Relaxed structures from a DFT study of Ni on Si's site at the 30° Shockley partial in Si (Fd-3m)

They can include metastable forms and reference structures, such as a clean host or a free molecule. Learned potentials proposed many of the starting structures, and made any amorphous part.

The defect in the perfect supercell (NiSi575, charge +1, net moment 1 μB), relaxed in r2SCAN:
576
Lattice="20.0042 -18.8602 0 20.0042 18.8602 0 0 0 15.3993" pbc="T T T"
Si 20.005 -16.5 0
Si 22.229 -15.715 0
Si 15.562 -13.354 0
Si 22.231 -13.357 0
Si 17.785 -12.57 0
Si 24.456 -12.572 0
Si 11.114 -10.213 0
Si 17.786 -10.213 0
Si 13.338 -9.429 0
Si 20.01 -9.427 0
Si 26.686 -9.424 0.003
Si 13.338 -7.072 0
Si 20.013 -7.07 0
Si 8.888 -6.288 0.001
Si 15.562 -6.287 0
Si 22.238 -6.283 -0.001
Si 8.889 -3.932 0
Si 15.561 -3.93 0
Si 22.232 -3.926 0
Si 4.442 -3.145 0
Si 11.113 -3.148 0.001
Si 17.784 -3.144 0.001
Si 24.454 -3.14 0
Si 4.442 -0.788 0
Si 11.113 -0.791 0.001
Si 17.783 -0.787 0.001
Si 24.452 -0.782 0
Si 31.12 -0.769 0.001
Si 37.784 -0.781 -0.001
Si -0.001 0.002 0
Si 6.665 -0.006 0
Si 13.336 -0.009 0.001
Si 20.006 0 0.001
Si 26.674 0.004 0
Si 33.342 0.009 0.001
Si 13.337 2.347 0.002
Si 6.664 2.351 0.001
Si 20.005 2.358 0.001
Si 26.673 2.361 0.001
Si 33.342 2.366 0.001
Si 8.887 3.13 0
Si 15.559 3.132 0.003
Si 22.227 3.144 0.001
Si 28.895 3.148 0.001
Si 35.566 3.15 0.001
Si 8.885 5.486 0.003
Si 15.563 5.488 0.004
Si 22.226 5.501 0.001
Si 28.895 5.505 0.001
Si 11.111 6.249 0.003
Si 17.781 6.283 0
Si 24.449 6.288 0.001
Si 31.118 6.29 0
Si 11.105 8.6 0.013
Si 24.447 8.645 0.001
Si 20.002 9.431 -0.001
Si 26.67 9.431 0.001
Si 19.997 11.788 0
Si 26.668 11.788 0.001
Si 22.221 12.574 0.001
Si 22.223 14.931 0
Si 18.895 -15.713 1.925
Si 18.896 -13.356 1.925
Si 25.561 -13.362 1.926
Si 14.45 -12.57 1.925
Si 21.12 -12.571 1.925
Si 14.451 -10.213 1.925
Si 21.123 -10.213 1.923
Si 27.787 -10.222 1.927
Si 10.001 -9.429 1.926
Si 16.675 -9.428 1.925
Si 23.348 -9.427 1.923
Si 10 -7.072 1.926
Si 16.676 -7.072 1.925
Si 23.362 -7.07 1.916
Si 30.006 -7.075 1.929
Si 12.225 -6.288 1.926
Si 18.9 -6.285 1.925
Si 25.593 -6.283 1.913
Si 32.213 -6.278 1.87
Si 5.553 -3.93 1.925
Si 12.225 -3.931 1.926
Si 18.897 -3.928 1.925
Si 25.569 -3.926 1.923
Si 32.23 -3.92 1.918
Si 7.777 -3.146 1.925
Si 14.449 -3.147 1.926
Si 21.12 -3.142 1.925
Si 27.79 -3.141 1.923
Si 34.45 -3.136 1.924
Si 1.109 -0.785 1.925
Si 7.777 -0.789 1.925
Si 14.449 -0.791 1.926
Si 21.118 -0.784 1.926
Si 27.788 -0.782 1.923
Si 34.453 -0.778 1.925
Si 3.332 -0.001 1.925
Si 10.001 -0.006 1.925
Si 16.671 -0.004 1.927
Si 23.34 0.002 1.926
Si 30.007 0.009 1.928
Si 36.675 0.005 1.925
Si 3.333 2.357 1.925
Si 10 2.351 1.926
Si 16.672 2.354 1.928
Si 23.339 2.36 1.926
Si 30.007 2.366 1.926
Si 36.676 2.363 1.925
Si 5.556 3.14 1.925
Si 12.225 3.13 1.927
Si 18.893 3.142 1.926
Si 25.561 3.146 1.926
Si 32.23 3.149 1.926
Si 12.223 5.486 1.931
Si 18.892 5.5 1.926
Si 25.56 5.503 1.926
Si 32.231 5.506 1.925
Si 7.779 6.281 1.926
Si 14.439 6.286 1.917
Si 21.114 6.287 1.926
Si 27.783 6.289 1.926
Si 14.449 8.649 1.934
Si 21.111 8.645 1.925
Si 27.782 8.646 1.926
Si 10.002 9.428 1.926
Si 16.664 9.438 1.915
Si 23.334 9.431 1.925
Si 16.628 11.793 1.905
Si 23.331 11.788 1.926
Si 18.864 12.579 1.91
Si 25.555 12.573 1.926
Si 18.886 14.935 1.923
Si 21.111 15.717 1.924
Si 20.004 -16.501 3.85
Si 22.227 -15.716 3.85
Si 15.562 -13.355 3.85
Si 22.228 -13.359 3.85
Si 17.785 -12.571 3.85
Si 17.787 -10.214 3.849
Si 24.453 -10.217 3.85
Si 20.011 -9.428 3.849
Si 20.018 -7.071 3.846
Si 26.679 -7.073 3.85
Si 22.244 -6.285 3.844
Si 22.233 -3.928 3.849
Si 28.898 -3.927 3.849
Si 35.56 -3.921 3.849
Si 4.441 -3.145 3.85
Si 24.456 -3.142 3.849
Si 31.119 -3.141 3.849
Si 4.442 -0.787 3.85
Si 24.453 -0.785 3.849
Si 31.12 -0.782 3.849
Si 37.785 -0.781 3.85
Si 0 0.002 3.85
Si 6.666 -0.003 3.85
Si 26.675 0.001 3.849
Si 33.342 0.005 3.85
Si 26.674 2.359 3.85
Si 33.342 2.363 3.85
Si 15.555 3.145 3.848
Si 35.565 3.147 3.85
Si 15.555 5.507 3.849
Si 17.776 6.29 3.848
Si 17.772 8.648 3.848
Si 13.325 9.439 3.847
Si 19.995 9.434 3.847
Si 13.333 11.793 3.826
Si 19.98 11.79 3.842
Si 15.548 12.582 3.844
Si 22.209 12.575 3.845
Si 22.221 14.932 3.849
Si 17.779 15.721 3.849
Si 24.451 -12.574 3.85
Si 11.115 -10.213 3.85
Si 13.339 -9.429 3.85
Si 26.675 -9.431 3.85
Si 13.34 -7.072 3.851
Si 8.886 -6.288 3.851
Si 15.565 -6.288 3.851
Si 28.897 -6.283 3.853
Si 8.889 -3.931 3.85
Si 15.562 -3.931 3.85
Si 11.113 -3.147 3.85
Si 17.785 -3.144 3.851
Si 11.113 -0.79 3.85
Si 17.784 -0.786 3.852
Si 13.336 -0.006 3.851
Si 20.006 0 3.851
Si 6.666 2.354 3.85
Si 13.336 2.351 3.852
Si 20.005 2.359 3.851
Si 8.889 3.138 3.85
Si 22.227 3.145 3.851
Si 28.895 3.148 3.852
Si 8.889 5.495 3.851
Si 22.225 5.503 3.851
Si 28.896 5.505 3.851
Si 11.111 6.28 3.851
Si 24.448 6.288 3.851
Si 31.119 6.29 3.85
Si 11.11 8.638 3.851
Si 24.445 8.646 3.851
Si 26.668 9.431 3.851
Si 26.665 11.788 3.852
Si 18.894 -15.714 5.775
Si 18.895 -13.357 5.775
Si 25.561 -13.362 5.775
Si 14.45 -12.57 5.775
Si 21.118 -12.572 5.775
Si 14.452 -10.213 5.775
Si 21.12 -10.215 5.775
Si 27.784 -10.22 5.775
Si 10.002 -9.429 5.775
Si 16.676 -9.429 5.775
Si 23.343 -9.429 5.775
Si 10.001 -7.072 5.775
Si 16.681 -7.072 5.775
Si 23.346 -7.072 5.775
Si 30.008 -7.074 5.774
Si 12.226 -6.288 5.775
Si 18.907 -6.287 5.775
Si 25.566 -6.285 5.775
Si 32.224 -6.28 5.775
Si 5.551 -3.93 5.775
Si 12.226 -3.931 5.775
Si 18.899 -3.93 5.775
Si 25.566 -3.928 5.775
Si 32.229 -3.924 5.775
Si 7.776 -3.146 5.775
Si 14.45 -3.147 5.775
Si 21.121 -3.144 5.775
Si 27.787 -3.141 5.775
Si 34.451 -3.137 5.775
Si 1.109 -0.784 5.775
Si 7.777 -0.789 5.775
Si 14.449 -0.79 5.775
Si 21.119 -0.786 5.775
Si 27.787 -0.783 5.775
Si 34.452 -0.78 5.775
Si 3.333 0 5.775
Si 10 -0.005 5.775
Si 16.669 0.002 5.775
Si 23.341 0 5.775
Si 30.009 0.002 5.775
Si 36.675 0.004 5.775
Si 3.333 2.357 5.775
Si 10 2.352 5.775
Si 16.668 2.363 5.775
Si 23.34 2.358 5.775
Si 30.009 2.36 5.775
Si 36.675 2.362 5.775
Si 5.556 3.141 5.775
Si 12.223 3.138 5.775
Si 18.891 3.146 5.775
Si 25.562 3.144 5.775
Si 32.231 3.147 5.775
Si 12.222 5.495 5.775
Si 18.888 5.505 5.775
Si 25.561 5.502 5.775
Si 32.231 5.505 5.775
Si 7.779 6.283 5.775
Si 14.441 6.29 5.775
Si 21.111 6.29 5.775
Si 27.783 6.29 5.775
Si 14.444 8.649 5.775
Si 21.106 8.648 5.775
Si 27.782 8.647 5.775
Si 10 9.429 5.775
Si 16.663 9.436 5.775
Si 23.33 9.432 5.775
Si 16.658 11.792 5.775
Si 23.319 11.789 5.775
Si 18.881 12.578 5.775
Si 25.547 12.573 5.775
Si 18.888 14.935 5.775
Si 21.112 15.718 5.775
Si 20.004 -16.501 7.7
Si 22.227 -15.716 7.7
Si 15.562 -13.355 7.7
Si 22.228 -13.359 7.7
Si 17.785 -12.571 7.7
Si 24.451 -12.574 7.699
Si 11.115 -10.213 7.699
Si 17.787 -10.214 7.7
Si 24.453 -10.217 7.7
Si 13.339 -9.429 7.699
Si 20.012 -9.428 7.701
Si 26.675 -9.431 7.699
Si 13.34 -7.072 7.699
Si 20.017 -7.071 7.704
Si 26.678 -7.073 7.7
Si 8.886 -6.288 7.699
Si 15.565 -6.288 7.699
Si 22.244 -6.285 7.705
Si 28.897 -6.283 7.696
Si 8.889 -3.931 7.699
Si 15.562 -3.931 7.699
Si 22.233 -3.928 7.701
Si 28.898 -3.927 7.7
Si 35.56 -3.921 7.701
Si 4.441 -3.145 7.7
Si 11.113 -3.147 7.699
Si 17.785 -3.144 7.698
Si 24.455 -3.142 7.701
Si 31.119 -3.141 7.701
Si 4.442 -0.787 7.7
Si 11.113 -0.79 7.699
Si 17.784 -0.786 7.698
Si 24.453 -0.785 7.7
Si 31.12 -0.782 7.701
Si 37.785 -0.781 7.7
Si 0 0.002 7.7
Si 6.666 -0.003 7.7
Si 13.336 -0.006 7.699
Si 20.006 0 7.699
Si 26.675 0.001 7.7
Si 33.342 0.005 7.7
Si 6.666 2.354 7.699
Si 13.336 2.35 7.697
Si 20.005 2.358 7.699
Si 26.674 2.359 7.7
Si 33.342 2.363 7.7
Si 8.889 3.138 7.699
Si 15.555 3.145 7.702
Si 22.227 3.145 7.699
Si 28.895 3.148 7.698
Si 35.565 3.148 7.7
Si 8.889 5.495 7.699
Si 15.555 5.507 7.701
Si 22.225 5.502 7.699
Si 28.895 5.505 7.699
Si 11.111 6.28 7.699
Si 17.776 6.29 7.702
Si 24.448 6.288 7.699
Si 31.119 6.29 7.699
Si 11.11 8.638 7.699
Si 17.772 8.648 7.702
Si 24.445 8.646 7.699
Si 13.325 9.439 7.703
Si 19.995 9.434 7.703
Si 26.668 9.431 7.699
Si 13.333 11.793 7.724
Si 19.98 11.79 7.708
Si 26.665 11.788 7.698
Si 15.548 12.582 7.706
Si 22.209 12.575 7.705
Si 22.221 14.932 7.7
Si 17.779 15.721 7.7
Si 18.895 -15.713 9.625
Si 18.896 -13.356 9.625
Si 25.561 -13.362 9.624
Si 14.45 -12.57 9.624
Si 21.12 -12.571 9.625
Si 14.451 -10.213 9.625
Si 21.123 -10.213 9.626
Si 27.786 -10.222 9.622
Si 10.001 -9.429 9.624
Si 16.675 -9.428 9.625
Si 23.348 -9.427 9.626
Si 10 -7.072 9.623
Si 16.676 -7.072 9.625
Si 23.362 -7.071 9.634
Si 30.006 -7.075 9.62
Si 12.225 -6.288 9.624
Si 18.9 -6.285 9.625
Si 25.593 -6.283 9.636
Si 5.553 -3.93 9.624
Si 12.225 -3.931 9.624
Si 18.897 -3.928 9.624
Si 25.569 -3.926 9.627
Si 32.229 -3.92 9.632
Si 7.777 -3.146 9.624
Si 14.449 -3.147 9.624
Si 21.119 -3.142 9.624
Si 27.79 -3.141 9.626
Si 34.45 -3.136 9.626
Si 1.109 -0.785 9.625
Si 7.777 -0.789 9.624
Si 14.449 -0.791 9.623
Si 21.118 -0.784 9.624
Si 27.788 -0.782 9.626
Si 34.452 -0.778 9.625
Si 3.332 -0.001 9.625
Si 10.001 -0.006 9.624
Si 16.671 -0.004 9.623
Si 23.34 0.002 9.624
Si 30.007 0.009 9.622
Si 36.675 0.005 9.625
Si 3.333 2.357 9.624
Si 10 2.35 9.623
Si 16.672 2.353 9.622
Si 23.339 2.359 9.624
Si 30.007 2.366 9.623
Si 36.676 2.363 9.625
Si 5.556 3.14 9.624
Si 12.225 3.13 9.622
Si 18.892 3.142 9.624
Si 25.561 3.146 9.624
Si 32.23 3.149 9.624
Si 12.223 5.486 9.619
Si 18.892 5.5 9.624
Si 25.56 5.503 9.624
Si 32.231 5.506 9.624
Si 7.779 6.281 9.623
Si 14.439 6.285 9.633
Si 21.114 6.287 9.624
Si 27.783 6.289 9.624
Si 14.448 8.649 9.616
Si 21.111 8.644 9.625
Si 27.782 8.646 9.624
Si 10.002 9.428 9.623
Si 16.664 9.438 9.635
Si 23.334 9.431 9.624
Si 16.628 11.793 9.645
Si 23.331 11.788 9.624
Si 18.864 12.579 9.64
Si 25.555 12.573 9.624
Si 18.886 14.935 9.627
Si 21.111 15.717 9.626
Si 32.213 -6.278 9.679
Si 20.005 -16.5 11.55
Si 22.229 -15.715 11.549
Si 15.562 -13.354 11.549
Si 22.231 -13.357 11.55
Si 17.785 -12.57 11.55
Si 24.455 -12.572 11.549
Si 11.114 -10.213 11.549
Si 17.786 -10.213 11.55
Si 13.338 -9.429 11.549
Si 20.01 -9.427 11.55
Si 26.686 -9.424 11.547
Si 13.338 -7.072 11.549
Si 20.013 -7.07 11.55
Si 8.888 -6.288 11.549
Si 15.562 -6.287 11.549
Si 8.889 -3.932 11.549
Si 15.561 -3.93 11.549
Si 22.232 -3.926 11.55
Si 4.442 -3.145 11.55
Si 11.113 -3.148 11.549
Si 17.784 -3.144 11.549
Si 24.454 -3.14 11.55
Si 4.442 -0.788 11.549
Si 11.113 -0.791 11.549
Si 17.783 -0.787 11.549
Si 24.452 -0.782 11.549
Si 31.12 -0.769 11.549
Si -0.001 0.002 11.55
Si 6.665 -0.006 11.549
Si 13.336 -0.009 11.549
Si 20.006 0 11.549
Si 26.674 0.004 11.549
Si 33.342 0.009 11.549
Si 13.337 2.347 11.547
Si 6.664 2.351 11.549
Si 20.005 2.358 11.549
Si 26.673 2.361 11.549
Si 33.342 2.366 11.549
Si 8.887 3.13 11.549
Si 15.559 3.132 11.547
Si 22.227 3.144 11.549
Si 28.895 3.148 11.549
Si 35.566 3.15 11.549
Si 8.885 5.486 11.546
Si 15.563 5.488 11.546
Si 22.226 5.501 11.549
Si 28.895 5.505 11.549
Si 11.111 6.248 11.547
Si 17.781 6.283 11.55
Si 24.449 6.288 11.549
Si 31.118 6.29 11.549
Si 11.104 8.6 11.536
Si 24.447 8.645 11.549
Si 26.67 9.431 11.549
Si 19.997 11.788 11.55
Si 26.668 11.788 11.549
Si 22.221 12.574 11.549
Si 22.223 14.931 11.55
Si 24.458 -10.213 11.552
Si 26.716 -7.069 11.571
Si 22.238 -6.283 11.55
Si 28.966 -6.278 11.569
Si 28.906 -3.921 11.553
Si 35.555 -3.919 11.554
Si 31.121 -3.13 11.552
Si 37.784 -0.781 11.551
Si 17.78 8.64 11.551
Si 13.319 9.405 11.575
Si 20.001 9.431 11.55
Si 13.272 11.781 11.649
Si 15.506 12.584 11.596
Si 17.778 15.72 11.551
Si 18.897 -15.711 13.475
Si 18.897 -13.354 13.475
Si 25.564 -13.356 13.475
Si 14.45 -12.57 13.475
Si 21.121 -12.57 13.475
Si 14.45 -10.213 13.475
Si 21.122 -10.212 13.474
Si 27.778 -10.215 13.474
Si 10.002 -9.429 13.475
Si 16.674 -9.428 13.475
Si 23.347 -9.426 13.475
Si 10.001 -7.072 13.474
Si 16.675 -7.071 13.474
Si 23.352 -7.07 13.474
Si 30.138 -7.078 13.473
Si 12.225 -6.288 13.475
Si 18.899 -6.285 13.474
Si 25.579 -6.28 13.475
Si 5.553 -3.931 13.474
Si 12.225 -3.931 13.474
Si 18.896 -3.928 13.475
Si 25.567 -3.923 13.474
Si 32.231 -3.87 13.475
Si 7.777 -3.148 13.474
Si 14.449 -3.147 13.475
Si 21.119 -3.142 13.474
Si 27.789 -3.137 13.474
Si 34.449 -3.128 13.475
Si 1.11 -0.783 13.475
Si 7.777 -0.791 13.474
Si 14.449 -0.79 13.474
Si 21.118 -0.784 13.474
Si 27.786 -0.78 13.474
Si 34.453 -0.768 13.475
Si 3.334 0.001 13.474
Si 10 -0.009 13.474
Si 16.671 -0.004 13.474
Si 23.34 0.002 13.474
Si 30.007 0.008 13.475
Si 36.678 0.011 13.475
Si 9.999 2.347 13.474
Si 3.335 2.36 13.475
Si 16.671 2.353 13.475
Si 23.339 2.36 13.475
Si 30.007 2.365 13.475
Si 36.677 2.368 13.475
Si 5.56 3.143 13.475
Si 12.224 3.124 13.475
Si 18.893 3.141 13.475
Si 25.561 3.146 13.475
Si 32.23 3.149 13.475
Si 12.224 5.477 13.475
Si 18.893 5.498 13.475
Si 25.56 5.503 13.475
Si 32.23 5.506 13.475
Si 14.449 6.249 13.475
Si 7.79 6.283 13.475
Si 21.115 6.286 13.475
Si 27.783 6.289 13.475
Si 14.463 8.601 13.475
Si 21.113 8.643 13.475
Si 27.782 8.646 13.475
Si 10.031 9.407 13.474
Si 16.67 9.429 13.475
Si 23.336 9.43 13.475
Ni 12.235 10.929 13.475
Si 16.669 11.786 13.475
Si 23.332 11.787 13.475
Si 18.891 12.577 13.475
Si 25.556 12.572 13.475
Si 18.889 14.934 13.475
Si 21.113 15.719 13.474
Si 13.274 11.782 15.3
Si 24.458 -10.213 15.397
Si 26.717 -7.069 15.378
Si 28.967 -6.278 15.379
Si 28.906 -3.921 15.395
Si 35.555 -3.919 15.395
Si 31.121 -3.13 15.398
Si 17.781 8.64 15.398
Si 13.32 9.406 15.374
Si 15.507 12.584 15.353
Si 17.778 15.72 15.398
